Relaxed structures: P-3m1 Ta2C(10-10) on Fm-3m LaP(100)

6 cells of Ta2C(10-10) on 5 of LaP(100), with [0001] along [01-3]; the film is strained by +2.8% and −3.1% in the plane and +0.3% along its normal. The learned potential PET-MAD placed the film on the substrate, for up to three pairs of terminations. DFT then relaxed up to 6 Å on each side of the interface, with the rest of the substrate held and the rest of the film rigid, and the same atoms of each slab alone.

The interface (30 C, 40 La, 40 P and 60 Ta atoms), relaxed in r2SCAN+rVV10:
170
Lattice="4.2778 8.5556 0 -8.5556 4.2778 0 0 0 50.4" pbc="T T F"
P -0.001 0.009 7.366
La -2.137 2.151 7.417
P -4.279 4.287 7.366
P -0.001 4.287 7.366
La -6.415 6.429 7.417
La -2.137 6.429 7.417
La 2.141 6.429 7.417
P -4.279 8.565 7.366
P -0.001 8.565 7.366
La -2.137 10.707 7.417
P -2.145 2.144 10.328
P -6.423 6.421 10.328
P -2.145 6.422 10.328
P 2.133 6.421 10.328
P -2.145 10.699 10.328
La 0.003 0.008 10.36
La -4.275 4.286 10.36
La 0.003 4.286 10.36
La -4.275 8.564 10.36
La 0.003 8.564 10.36
P 0 0 13.34
La -2.139 2.139 13.34
P -4.278 4.278 13.34
P 0 4.278 13.34
La -6.417 6.417 13.34
La -2.139 6.417 13.34
La 2.139 6.417 13.34
P -4.278 8.556 13.34
P 0 8.556 13.34
La -2.139 10.694 13.34
La 0 0 16.365
P -2.139 2.139 16.365
La -4.278 4.278 16.365
La 0 4.278 16.365
P -6.417 6.417 16.365
P -2.139 6.417 16.365
P 2.139 6.417 16.365
La -4.278 8.556 16.365
La 0 8.556 16.365
P -2.139 10.694 16.365
P 0 0 19.39
La -2.139 2.139 19.39
P -4.278 4.278 19.39
P 0 4.278 19.39
La -6.417 6.417 19.39
La -2.139 6.417 19.39
La 2.139 6.417 19.39
P -4.278 8.556 19.39
P 0 8.556 19.39
La -2.139 10.694 19.39
La 0 0 22.415
P -2.139 2.139 22.415
La -4.278 4.278 22.415
La 0 4.278 22.415
P -6.417 6.417 22.415
P -2.139 6.417 22.415
P 2.139 6.417 22.415
La -4.278 8.556 22.415
La 0 8.556 22.415
P -2.139 10.694 22.415
La 2.136 6.427 25.311
P 0.012 0.037 25.415
La -2.15 2.147 25.382
P -0.006 4.266 25.426
La -2.171 6.444 25.396
La -6.416 6.465 25.358
P -4.311 8.614 25.445
P 0.034 8.558 25.409
La -2.098 10.718 25.423
P -4.297 4.303 25.506
La -8.398 4.238 28.291
La -0.287 4.263 28.329
P -2.239 6.492 28.331
La 0.044 8.339 28.319
La -4.201 8.823 28.378
La -4.256 4.401 28.499
P -1.841 10.671 28.617
P -2.175 1.994 29.027
P -6.474 6.796 29.133
P 2.213 6.608 29.452
Ta 1.236 4.476 30.724
Ta -1.929 6.06 30.777
Ta 2.922 8.875 30.848
Ta 0.106 10.289 30.762
Ta -4.652 7.235 30.853
Ta -2.488 11.617 30.862
Ta -1.56 3.07 31.475
Ta -7.236 5.823 31.455
Ta 0.586 7.293 31.582
Ta -5.099 10.132 31.623
Ta -4.388 4.362 31.749
Ta -2.293 8.714 31.671
C 0.41 3.367 32.401
C -2.398 4.807 32.495
C -5.305 6.204 32.523
C 2.543 7.631 32.539
C -0.3 9.08 32.501
C -3.167 10.5 32.55
Ta -0.443 5.173 33.361
Ta -3.309 6.602 33.437
Ta -6.191 8.011 33.38
Ta 1.653 9.47 33.38
Ta -1.184 10.868 33.443
Ta -4.045 12.292 33.412
Ta -0.128 2.281 34.218
Ta -2.951 3.709 34.293
Ta -5.846 5.128 34.288
Ta 1.993 6.567 34.287
Ta -0.845 7.978 34.287
Ta -3.716 9.407 34.313
C -0.995 4.074 35.173
C -3.875 5.493 35.203
C -6.738 6.924 35.182
C 1.121 8.358 35.191
C -1.736 9.765 35.211
C -4.591 11.21 35.201
Ta 0.948 4.44 36.083
Ta -1.904 5.866 36.083
Ta -4.756 7.292 36.083
Ta 3.087 8.717 36.083
Ta 0.235 10.143 36.083
Ta -2.617 11.569 36.083
Ta -1.57 2.988 36.978
Ta -4.422 4.413 36.978
Ta -7.274 5.839 36.978
Ta 0.569 7.265 36.978
Ta -2.283 8.691 36.978
Ta -5.135 10.117 36.978
C 0.401 3.357 37.877
C -2.451 4.783 37.877
C -5.303 6.209 37.877
C 2.54 7.635 37.877
C -0.312 9.06 37.877
C -3.164 10.486 37.877
Ta -0.483 5.155 38.784
Ta -3.335 6.581 38.784
Ta -6.187 8.007 38.784
Ta 1.656 9.432 38.784
Ta -1.196 10.858 38.784
Ta -4.048 12.284 38.784
Ta -0.148 2.26 39.636
Ta -3 3.686 39.636
Ta -5.852 5.112 39.636
Ta 1.991 6.538 39.636
Ta -0.861 7.964 39.636
Ta -3.713 9.39 39.636
C -1.034 4.053 40.593
C -3.886 5.479 40.593
C -6.737 6.905 40.593
C 1.105 8.331 40.593
C -1.747 9.757 40.593
C -4.599 11.183 40.593
Ta 0.925 4.405 41.496
Ta -1.927 5.83 41.496
Ta -4.779 7.256 41.496
Ta 3.063 8.682 41.496
Ta 0.211 10.108 41.496
Ta -2.64 11.534 41.496
Ta -1.551 3.021 42.394
Ta -4.403 4.446 42.394
Ta -7.255 5.872 42.394
Ta 0.588 7.298 42.394
Ta -2.264 8.724 42.394
Ta -5.116 10.15 42.394
C 0.343 3.239 43.081
C -2.509 4.665 43.081
C -5.361 6.091 43.081
C 2.482 7.517 43.081
C -0.37 8.943 43.081
C -3.222 10.369 43.081

The strained slab of P-3m1 Ta2C(10-10) alone (30 C and 60 Ta atoms), relaxed in r2SCAN+rVV10:
90
Lattice="4.2778 8.5556 0 -8.5556 4.2778 0 0 0 25.6" pbc="T T F"
Ta 0.953 4.549 6.673
Ta -1.899 5.975 6.673
Ta -4.751 7.401 6.673
Ta 3.092 8.827 6.674
Ta 0.239 10.253 6.673
Ta -2.612 11.678 6.673
Ta -1.589 3.031 7.471
Ta -4.441 4.456 7.471
Ta -7.293 5.882 7.471
Ta 0.55 7.308 7.471
Ta -2.302 8.734 7.471
Ta -5.154 10.16 7.471
C 0.39 3.424 8.35
C -2.462 4.849 8.35
C -5.314 6.275 8.35
C 2.529 7.701 8.35
C -0.323 9.127 8.35
C -3.175 10.553 8.35
Ta -0.489 5.231 9.254
Ta -3.341 6.657 9.254
Ta -6.193 8.082 9.254
Ta 1.65 9.508 9.254
Ta -1.202 10.934 9.254
Ta -4.054 12.36 9.254
Ta -0.148 2.349 10.149
Ta -3 3.775 10.149
Ta -5.852 5.201 10.149
Ta 1.99 6.627 10.149
Ta -0.861 8.053 10.149
Ta -3.713 9.479 10.149
C -1.035 4.139 11.054
C -3.887 5.565 11.054
C -6.739 6.991 11.054
C 1.104 8.417 11.054
C -1.748 9.843 11.054
C -4.6 11.269 11.054
Ta 0.934 4.505 11.941
Ta -1.918 5.931 11.941
Ta -4.77 7.357 11.941
Ta 3.073 8.783 11.941
Ta 0.221 10.209 11.941
Ta -2.631 11.635 11.941
Ta -1.585 3.053 12.836
Ta -4.437 4.479 12.836
Ta -7.289 5.905 12.836
Ta 0.554 7.331 12.836
Ta -2.298 8.757 12.836
Ta -5.15 10.183 12.836
C 0.386 3.422 13.735
C -2.466 4.848 13.735
C -5.318 6.274 13.735
C 2.525 7.7 13.735
C -0.327 9.126 13.735
C -3.179 10.552 13.735
Ta -0.498 5.22 14.642
Ta -3.35 6.646 14.642
Ta -6.202 8.072 14.642
Ta 1.641 9.498 14.642
Ta -1.211 10.924 14.642
Ta -4.063 12.35 14.642
Ta -0.163 2.325 15.495
Ta -3.014 3.751 15.495
Ta -5.866 5.177 15.495
Ta 1.976 6.603 15.495
Ta -0.875 8.029 15.495
Ta -3.727 9.455 15.495
C -1.048 4.118 16.451
C -3.9 5.544 16.451
C -6.752 6.97 16.451
C 1.09 8.396 16.451
C -1.761 9.822 16.451
C -4.613 11.248 16.451
Ta 0.91 4.47 17.355
Ta -1.942 5.896 17.355
Ta -4.794 7.322 17.355
Ta 3.049 8.748 17.355
Ta 0.197 10.174 17.355
Ta -2.655 11.6 17.355
Ta -1.566 3.086 18.253
Ta -4.418 4.512 18.253
Ta -7.269 5.938 18.253
Ta 0.573 7.364 18.253
Ta -2.279 8.79 18.253
Ta -5.131 10.216 18.253
C 0.328 3.305 18.939
C -2.523 4.731 18.939
C -5.375 6.157 18.939
C 2.467 7.583 18.939
C -0.385 9.008 18.939
C -3.236 10.434 18.939

The interface (30 C, 40 La, 40 P and 60 Ta atoms), relaxed in r2SCAN+rVV10:
170
Lattice="4.2778 8.5556 0 -8.5556 4.2778 0 0 0 50.4" pbc="T T F"
P -0.001 0.009 7.478
La -2.137 2.151 7.529
P -4.279 4.287 7.478
P -0.001 4.287 7.478
La -6.415 6.429 7.529
La -2.137 6.429 7.529
La 2.141 6.429 7.529
P -4.279 8.565 7.478
P -0.001 8.565 7.478
La -2.137 10.707 7.529
P -2.145 2.144 10.44
P -6.423 6.421 10.44
P -2.145 6.422 10.44
P 2.133 6.421 10.44
P -2.145 10.699 10.44
La 0.003 0.008 10.472
La -4.275 4.286 10.472
La 0.003 4.286 10.472
La -4.275 8.564 10.472
La 0.003 8.564 10.472
P 0 0 13.452
La -2.139 2.139 13.452
P -4.278 4.278 13.452
P 0 4.278 13.452
La -6.417 6.417 13.452
La -2.139 6.417 13.452
La 2.139 6.417 13.452
P -4.278 8.556 13.452
P 0 8.556 13.452
La -2.139 10.694 13.452
La 0 0 16.477
P -2.139 2.139 16.477
La -4.278 4.278 16.477
La 0 4.278 16.477
P -6.417 6.417 16.477
P -2.139 6.417 16.477
P 2.139 6.417 16.477
La -4.278 8.556 16.477
La 0 8.556 16.477
P -2.139 10.694 16.477
P 0 0 19.502
La -2.139 2.139 19.502
P -4.278 4.278 19.502
P 0 4.278 19.502
La -6.417 6.417 19.502
La -2.139 6.417 19.502
La 2.139 6.417 19.502
P -4.278 8.556 19.502
P 0 8.556 19.502
La -2.139 10.694 19.502
La 0 0 22.527
P -2.139 2.139 22.527
La -4.278 4.278 22.527
La 0 4.278 22.527
P -6.417 6.417 22.527
P -2.139 6.417 22.527
P 2.139 6.417 22.527
La -4.278 8.556 22.527
La 0 8.556 22.527
P -2.139 10.694 22.527
La -2.165 6.435 25.444
La 2.159 6.404 25.418
La -2.225 2.076 25.507
P -0.008 4.273 25.504
La -6.396 6.517 25.473
La -2.062 10.71 25.545
P -4.27 12.825 25.471
P -4.318 4.33 25.641
P 0.025 8.472 25.582
P -4.259 8.641 25.615
La -0.715 3.889 28.291
La -8.226 4.678 28.257
P -2.18 6.366 28.289
P -2.457 1.665 28.608
La 0.345 7.783 28.649
La -3.833 8.818 28.657
P -1.752 10.783 28.69
La -4.541 4.74 28.758
P -6.502 7.176 28.97
P 3.062 6.907 29.711
Ta 1.112 4.769 30.619
Ta 0.098 10.572 30.575
Ta -1.933 6.175 30.711
Ta 2.843 9.147 30.773
Ta -2.939 11.741 30.785
Ta -4.902 7.397 30.93
C -5.138 3.698 31.429
C -7.993 5.126 31.424
C 0.047 6.518 31.405
C -2.246 2.381 31.528
C -2.854 7.918 31.454
C -5.632 9.258 31.566
Ta -0.257 2.67 32.34
Ta -3.165 4.096 32.328
Ta 2.012 6.831 32.315
Ta -0.848 8.32 32.281
Ta -6.055 5.408 32.363
Ta -3.717 9.653 32.419
Ta -0.541 5.449 33.292
Ta 1.522 9.751 33.318
Ta -1.331 11.143 33.309
Ta -3.384 6.824 33.382
Ta -6.284 8.254 33.385
Ta -4.219 12.579 33.382
C -0.777 1.593 34.179
C -3.631 3.007 34.181
C -6.487 4.392 34.201
C 1.411 5.825 34.197
C -1.406 7.259 34.166
C -4.295 8.653 34.226
Ta -1.656 3.377 35.081
Ta -4.516 4.786 35.085
Ta -7.361 6.208 35.091
Ta 0.533 7.62 35.068
Ta -2.31 9.042 35.087
Ta -5.183 10.467 35.091
Ta 0.846 4.747 36.003
Ta -2.006 6.173 36.003
Ta -4.858 7.599 36.003
Ta 2.985 9.025 36.003
Ta 0.133 10.451 36.003
Ta -2.719 11.877 36.003
C -2.174 2.265 36.901
C -5.026 3.691 36.901
C -7.877 5.116 36.901
C -0.035 6.542 36.901
C -2.887 7.968 36.901
C -5.739 9.394 36.901
Ta -0.2 2.635 37.801
Ta -3.052 4.061 37.801
Ta -5.904 5.486 37.801
Ta 1.939 6.912 37.801
Ta -0.913 8.338 37.801
Ta -3.765 9.764 37.801
Ta -0.573 5.46 38.726
Ta -3.425 6.886 38.726
Ta -6.277 8.312 38.726
Ta 1.566 9.738 38.726
Ta -1.286 11.163 38.726
Ta -4.138 12.589 38.726
C -0.746 1.546 39.614
C -3.598 2.972 39.614
C -6.449 4.398 39.614
C 1.393 5.824 39.614
C -1.459 7.25 39.614
C -4.311 8.675 39.614
Ta -1.612 3.379 40.441
Ta -4.464 4.805 40.441
Ta -7.316 6.231 40.441
Ta 0.527 7.657 40.441
Ta -2.325 9.083 40.441
Ta -5.177 10.509 40.441
Ta 0.884 4.804 41.458
Ta -1.967 6.23 41.458
Ta -4.819 7.656 41.458
Ta 3.023 9.082 41.458
Ta 0.172 10.508 41.458
Ta -2.68 11.934 41.458
C -2.138 2.319 42.372
C -4.99 3.745 42.372
C -7.841 5.171 42.372
C 0.001 6.597 42.372
C -2.851 8.023 42.372
C -5.703 9.449 42.372
Ta -0.182 2.663 42.983
Ta -3.034 4.089 42.983
Ta -5.886 5.515 42.983
Ta 1.957 6.941 42.983
Ta -0.895 8.366 42.983
Ta -3.747 9.792 42.983

The strained slab of P-3m1 Ta2C(10-10) alone (30 C and 60 Ta atoms), relaxed in r2SCAN+rVV10:
90
Lattice="4.2778 8.5556 0 -8.5556 4.2778 0 0 0 25.6" pbc="T T F"
Ta 0.855 4.747 6.716
Ta -1.997 6.173 6.716
Ta -4.849 7.599 6.716
Ta 2.993 9.025 6.716
Ta 0.142 10.451 6.716
Ta -2.71 11.877 6.716
C -2.163 2.276 7.319
C -5.015 3.702 7.319
C -7.867 5.128 7.319
C -0.024 6.553 7.319
C -2.876 7.979 7.319
C -5.728 9.405 7.319
Ta -0.208 2.623 8.254
Ta -3.059 4.049 8.254
Ta -5.911 5.475 8.254
Ta 1.931 6.901 8.254
Ta -0.92 8.326 8.254
Ta -3.772 9.752 8.254
Ta -0.569 5.466 9.237
Ta -3.421 6.892 9.237
Ta -6.273 8.318 9.237
Ta 1.57 9.744 9.237
Ta -1.282 11.17 9.237
Ta -4.134 12.596 9.237
C -0.725 1.588 10.1
C -3.577 3.014 10.1
C -6.429 4.44 10.1
C 1.414 5.865 10.1
C -1.438 7.291 10.1
C -4.29 8.717 10.1
Ta -1.607 3.386 10.982
Ta -4.459 4.812 10.982
Ta -7.311 6.238 10.982
Ta 0.532 7.664 10.982
Ta -2.32 9.09 10.982
Ta -5.172 10.515 10.982
Ta 0.866 4.775 11.897
Ta -1.986 6.201 11.897
Ta -4.838 7.627 11.897
Ta 3.005 9.053 11.897
Ta 0.153 10.479 11.897
Ta -2.699 11.905 11.897
C -2.154 2.292 12.796
C -5.005 3.718 12.796
C -7.857 5.144 12.796
C -0.015 6.57 12.796
C -2.867 7.996 12.796
C -5.718 9.422 12.796
Ta -0.18 2.662 13.696
Ta -3.032 4.088 13.696
Ta -5.884 5.514 13.696
Ta 1.959 6.94 13.696
Ta -0.893 8.366 13.696
Ta -3.745 9.792 13.696
Ta -0.553 5.487 14.621
Ta -3.405 6.913 14.621
Ta -6.257 8.339 14.621
Ta 1.586 9.765 14.621
Ta -1.266 11.191 14.621
Ta -4.118 12.617 14.621
C -0.725 1.573 15.509
C -3.577 2.999 15.509
C -6.429 4.425 15.509
C 1.414 5.851 15.509
C -1.438 7.277 15.509
C -4.29 8.703 15.509
Ta -1.592 3.407 16.335
Ta -4.443 4.832 16.335
Ta -7.295 6.258 16.335
Ta 0.547 7.684 16.335
Ta -2.304 9.11 16.335
Ta -5.156 10.536 16.335
Ta 0.905 4.832 17.353
Ta -1.947 6.258 17.353
Ta -4.799 7.683 17.353
Ta 3.044 9.109 17.353
Ta 0.192 10.535 17.353
Ta -2.66 11.961 17.353
C -2.118 2.347 18.266
C -4.969 3.773 18.266
C -7.821 5.199 18.266
C 0.021 6.625 18.266
C -2.83 8.05 18.266
C -5.682 9.476 18.266
Ta -0.162 2.69 18.877
Ta -3.013 4.116 18.877
Ta -5.865 5.542 18.877
Ta 1.977 6.968 18.877
Ta -0.874 8.394 18.877
Ta -3.726 9.82 18.877

The interface (30 C, 40 La, 40 P and 60 Ta atoms), relaxed in r2SCAN+rVV10:
170
Lattice="4.2778 8.5556 0 -8.5556 4.2778 0 0 0 50.4" pbc="T T F"
P -0.001 0.009 7.594
La -2.137 2.151 7.645
P -4.279 4.287 7.594
P -0.001 4.287 7.594
La -6.415 6.429 7.645
La -2.137 6.429 7.645
La 2.141 6.429 7.645
P -4.279 8.565 7.594
P -0.001 8.565 7.594
La -2.137 10.707 7.645
La 0.003 0.008 10.589
P -2.145 2.144 10.557
La -4.275 4.286 10.589
La 0.003 4.286 10.589
P -6.423 6.421 10.557
P -2.145 6.422 10.557
P 2.133 6.421 10.557
La -4.275 8.564 10.589
La 0.003 8.564 10.589
P -2.145 10.699 10.557
P 0 0 13.569
La -2.139 2.139 13.569
P -4.278 4.278 13.569
P 0 4.278 13.569
La -6.417 6.417 13.569
La -2.139 6.417 13.569
La 2.139 6.417 13.569
P -4.278 8.556 13.569
P 0 8.556 13.569
La -2.139 10.694 13.569
La 0 0 16.594
P -2.139 2.139 16.594
La -4.278 4.278 16.594
La 0 4.278 16.594
P -6.417 6.417 16.594
P -2.139 6.417 16.594
P 2.139 6.417 16.594
La -4.278 8.556 16.594
La 0 8.556 16.594
P -2.139 10.694 16.594
P 0 0 19.619
La -2.139 2.139 19.619
P -4.278 4.278 19.619
P 0 4.278 19.619
La -6.417 6.417 19.619
La -2.139 6.417 19.619
La 2.139 6.417 19.619
P -4.278 8.556 19.619
P 0 8.556 19.619
La -2.139 10.694 19.619
La 0 0 22.644
P -2.139 2.139 22.644
La -4.278 4.278 22.644
La 0 4.278 22.644
P -6.417 6.417 22.644
P -2.139 6.417 22.644
P 2.139 6.417 22.644
La -4.278 8.556 22.644
La 0 8.556 22.644
P -2.139 10.694 22.644
La -2.128 10.707 25.518
La 2.13 6.415 25.568
P -4.24 8.631 25.568
P -4.291 12.79 25.619
La -2.111 2.156 25.681
P -4.263 4.288 25.71
P 0.011 4.306 25.682
La -6.475 6.402 25.654
La -2.081 6.46 25.67
P 0.031 8.615 25.695
La -4.507 8.337 28.441
La -4.181 4.468 28.617
P -6.545 6.292 28.569
La -4.112 12.564 28.622
P -1.966 6.594 28.671
La 0.102 8.728 28.704
P -2.159 2.245 28.798
La 0.005 4.421 28.799
P 2.286 6.413 29.242
P -2.326 10.488 29.738
C -3.263 2.287 30.313
C -1.024 6.669 30.258
C -6.052 3.605 30.387
C 1.837 5.101 30.403
C -0.31 0.917 30.608
C -3.927 8.068 30.641
Ta -6.931 5.495 31.159
Ta -1.316 2.594 31.277
Ta 0.808 6.887 31.322
Ta -2.01 8.338 31.295
Ta -4.122 3.952 31.44
Ta -4.815 9.805 31.36
Ta 1.219 4.037 32.115
Ta -1.662 5.435 32.107
Ta -4.481 6.865 32.147
Ta 3.379 8.32 32.163
Ta 0.511 9.702 32.181
Ta -2.375 11.186 32.202
C -1.816 1.516 33.073
C -4.684 2.901 33.129
C -7.516 4.42 33.077
C 0.299 5.779 33.051
C -2.534 7.218 33.064
C -5.387 8.654 33.079
Ta 0.159 1.902 33.993
Ta -2.686 3.319 33.995
Ta -5.558 4.759 33.993
Ta 2.273 6.179 33.99
Ta -0.571 7.594 33.978
Ta -3.409 9.024 34.001
Ta -0.229 4.719 34.867
Ta -3.073 6.144 34.877
Ta -5.925 7.578 34.879
Ta 1.916 8.986 34.893
Ta -0.932 10.42 34.898
Ta -3.792 11.852 34.883
C -0.396 0.806 35.776
C -3.248 2.232 35.776
C -6.1 3.658 35.776
C 1.743 5.084 35.776
C -1.109 6.51 35.776
C -3.961 7.936 35.776
Ta -1.274 2.602 36.676
Ta -4.126 4.028 36.676
Ta -6.978 5.454 36.676
Ta 0.865 6.88 36.676
Ta -1.987 8.306 36.676
Ta -4.839 9.732 36.676
Ta 1.198 4.002 37.572
Ta -1.654 5.428 37.572
Ta -4.506 6.854 37.572
Ta 3.337 8.28 37.572
Ta 0.485 9.705 37.572
Ta -2.367 11.131 37.572
C -1.823 1.518 38.478
C -4.674 2.944 38.478
C -7.526 4.37 38.478
C 0.316 5.796 38.478
C -2.535 7.222 38.478
C -5.387 8.648 38.478
Ta 0.141 1.88 39.355
Ta -2.711 3.306 39.355
Ta -5.563 4.732 39.355
Ta 2.28 6.158 39.355
Ta -0.572 7.584 39.355
Ta -3.424 9.01 39.355
Ta -0.227 4.708 40.28
Ta -3.079 6.134 40.28
Ta -5.93 7.56 40.28
Ta 1.912 8.986 40.28
Ta -0.94 10.412 40.28
Ta -3.791 11.838 40.28
C -0.391 0.82 41.156
C -3.243 2.245 41.156
C -6.095 3.671 41.156
C 1.748 5.097 41.156
C -1.104 6.523 41.156
C -3.956 7.949 41.156
Ta -1.269 2.629 42.059
Ta -4.12 4.055 42.059
Ta -6.972 5.481 42.059
Ta 0.87 6.907 42.059
Ta -1.982 8.333 42.059
Ta -4.833 9.759 42.059
Ta 1.201 4.006 42.85
Ta -1.651 5.432 42.85
Ta -4.503 6.858 42.85
Ta 3.34 8.284 42.85
Ta 0.488 9.71 42.85
Ta -2.364 11.136 42.85

The strained slab of P-3m1 Ta2C(10-10) alone (30 C and 60 Ta atoms), relaxed in r2SCAN+rVV10:
90
Lattice="4.2778 8.5556 0 -8.5556 4.2778 0 0 0 25.6" pbc="T T F"
C -0.355 0.856 6.66
C -3.207 2.283 6.66
C -6.059 3.708 6.66
C 1.784 5.134 6.66
C -1.068 6.56 6.66
C -3.92 7.986 6.66
Ta -1.294 2.542 7.331
Ta -4.146 3.968 7.331
Ta -6.998 5.394 7.331
Ta 0.844 6.82 7.331
Ta -2.008 8.246 7.331
Ta -4.859 9.672 7.331
Ta 1.224 4.015 8.26
Ta -1.628 5.441 8.26
Ta -4.48 6.867 8.26
Ta 3.363 8.293 8.26
Ta 0.511 9.719 8.259
Ta -2.341 11.145 8.259
C -1.807 1.517 9.15
C -4.659 2.943 9.15
C -7.511 4.369 9.15
C 0.332 5.795 9.15
C -2.52 7.22 9.15
C -5.372 8.646 9.15
Ta 0.167 1.901 10.082
Ta -2.685 3.326 10.082
Ta -5.537 4.752 10.082
Ta 2.306 6.178 10.082
Ta -0.546 7.604 10.082
Ta -3.398 9.03 10.082
Ta -0.207 4.722 10.979
Ta -3.058 6.148 10.979
Ta -5.91 7.574 10.979
Ta 1.932 9 10.979
Ta -0.919 10.426 10.979
Ta -3.771 11.852 10.979
C -0.376 0.817 11.866
C -3.228 2.243 11.866
C -6.08 3.669 11.866
C 1.763 5.095 11.866
C -1.089 6.521 11.866
C -3.941 7.947 11.866
Ta -1.254 2.613 12.766
Ta -4.106 4.039 12.766
Ta -6.958 5.465 12.766
Ta 0.885 6.891 12.766
Ta -1.967 8.317 12.766
Ta -4.819 9.742 12.766
Ta 1.218 4.013 13.661
Ta -1.634 5.439 13.661
Ta -4.486 6.864 13.661
Ta 3.357 8.29 13.661
Ta 0.505 9.716 13.661
Ta -2.347 11.142 13.661
C -1.802 1.529 14.568
C -4.654 2.955 14.568
C -7.506 4.381 14.568
C 0.337 5.807 14.568
C -2.515 7.233 14.568
C -5.367 8.659 14.568
Ta 0.161 1.891 15.444
Ta -2.691 3.317 15.444
Ta -5.542 4.743 15.444
Ta 2.3 6.169 15.444
Ta -0.552 7.595 15.444
Ta -3.404 9.021 15.444
Ta -0.206 4.719 16.37
Ta -3.058 6.145 16.37
Ta -5.91 7.571 16.37
Ta 1.933 8.997 16.37
Ta -0.919 10.423 16.37
Ta -3.771 11.849 16.37
C -0.371 0.83 17.246
C -3.223 2.256 17.246
C -6.074 3.682 17.246
C 1.768 5.108 17.246
C -1.084 6.534 17.246
C -3.936 7.96 17.246
Ta -1.248 2.64 18.148
Ta -4.1 4.066 18.148
Ta -6.952 5.492 18.148
Ta 0.891 6.918 18.148
Ta -1.961 8.344 18.148
Ta -4.813 9.77 18.148
Ta 1.221 4.017 18.939
Ta -1.631 5.443 18.939
Ta -4.483 6.869 18.939
Ta 3.36 8.295 18.939
Ta 0.508 9.72 18.939
Ta -2.344 11.146 18.939
